Computed properties of CsPtO6I (P312)

CsPtO6I was modelled from KPtO6I (P312; itself a constructed crystal) by replacing K by Cs.

How was it computed?
VASP relaxed the cell in PBEsol, with PBE PAW potentials (O, I, Cs_sv, Pt), a 520 eV cutoff, Gaussian smearing of 0.02 eV. That geometry also served for the hybrid HSE06 (Quantum ESPRESSO). A copy was also relaxed with the machine-learned potential MACE-MPA-0.

Computing times, on virtual CPUs of a shared Intel Xeon server
Method | k-points | One run
PBEsol (VASP) | 6×6×4 | not given
r2SCAN (VASP) | 6×6×4 | not given
TM (VASP) | 6×6×4 | not given
TPSSh (VASP) | 3×3×2 | not given
HSE06 (Quantum ESPRESSO) | 3×3×2 | 5.8 min on 16 CPUs
HSE06+BSE (VASP) | 6×6×5 | not given
MACE-MPA-0 | n/a | under 1 s on 1 CPU
One run is the wall time to compute the 9-atom cell from scratch, at fixed geometry with those k-points, plus any analysis of its bands, orbitals and charges, which differs between methods. The time of a method with +BSE in its name includes its semilocal bands and screening, but not the run whose gap it borrows.

The HSE06 k-mesh misses a band edge, which was reached by a step of 0.09 eV along the PBEsol bands. Spin-orbit coupling is left out of the properties listed below, though the crystal holds I and Pt. The formation energy's elemental references include the I2 molecule.

Where are the atoms?
data_CsPtO6I
_symmetry_space_group_name_H-M 'P312'
_symmetry_Int_Tables_number 149
_cell_length_a 5.206
_cell_length_b 5.206
_cell_length_c 6.755
_cell_angle_alpha 90
_cell_angle_beta 90
_cell_angle_gamma 120
loop_
_atom_site_label
_atom_site_fract_x
_atom_site_fract_y
_atom_site_fract_z
O1 0.6364 0.0109 0.3407
Cs1 0 0 0
I1 0.6667 0.3333 0.5
Pt1 0.3333 0.6667 0.5

What does the calculation predict?
Property | Method and value
Band gap (eV) | PBEsol gives 1.92, HSE06 gives 3.51
Formation energy (eV/atom) | PBEsol gives −0.867, MACE-MPA-0 gives −0.871
Volume per atom (Å³) | PBEsol gives 17.62, MACE-MPA-0 gives 19.04
Mean static permittivity | PBEsol gives 7.4

In PBEsol the gap is indirect; the valence edge is mainly O p and Pt d; the conduction edge is mainly O p and Pt d. In GPAW, PBEsol gives a band gap of 1.54 eV. Excitons were added by the Bethe-Salpeter equation (HSE06+BSE, in VASP), on r2SCAN bands moved rigidly to the gap of HSE06. In tests, such excitons' binding energies lay 10 to 90% above those of published calculations. The ions are held still. In a polar crystal their screening weakens the real binding, at times severalfold if it is well under 1 eV. HSE06's gap is often 1 to 3 eV too narrow in a wide-gap crystal, and about 1 eV in a thin film, which puts the excitons too low by as much, and an index up to 15% too high. In HSE06+BSE, the lowest direct exciton's binding energy is 1.52 eV and the lowest bright exciton's energy is 2.88 eV. The binding energy counts from the smallest direct gap, and that exciton is dark or weak.

What is known of its stability?
At 0 K, PBEsol finds no imaginary vibration at the zone centre.